Relaxed crystal structures

Li2BeSiO4 (C2221), relaxed in r2SCAN+rVV10:
{"group": "C222_1", "cell": {"a": 6.826, "b": 6.887, "c": 6.091}, "sites": [["Li", "4a", 0.182, 0, 0], ["Li", "4b", 0, 0.3032, 0.25], ["Be", "4a", 0.8193, 0, 0], ["Si", "4b", 0, 0.6796, 0.25], ["O", "8c", 0.0302, 0.1866, 0.5328], ["O", "8c", 0.1873, 0.4669, 0.7803]]}

Na2BeB2O5 (C2/c), relaxed in r2SCAN+rVV10:
{"group": "C2/c", "cell": {"a": 5.729, "b": 8.152, "c": 8.739, "beta": 101.55}, "sites": [["Na", "8f", 0.0169, 0.1943, 0.0767], ["Be", "4e", 0, 0.791, 0.25], ["B", "8f", 0.1644, 0.4919, 0.6757], ["O", "4e", 0, 0.4277, 0.25], ["O", "8f", 0.158, 0.3268, 0.6599], ["O", "8f", 0.1725, 0.0878, 0.8758]]}

BeO (P42/mnm), relaxed in r2SCAN+rVV10:
{"group": "P4_2/mnm", "cell": {"a": 4.604, "c": 2.684}, "sites": [["Be", "4f", 0.1737, 0.1737, 0], ["O", "4g", 0.189, 0.811, 0]]}

BeO (Pm-3n), relaxed in r2SCAN+rVV10:
{"group": "Pm-3n", "cell": {"a": 4.643}, "sites": [["Be", "6c", 0.25, 0, 0.5], ["O", "6d", 0.25, 0.5, 0]]}
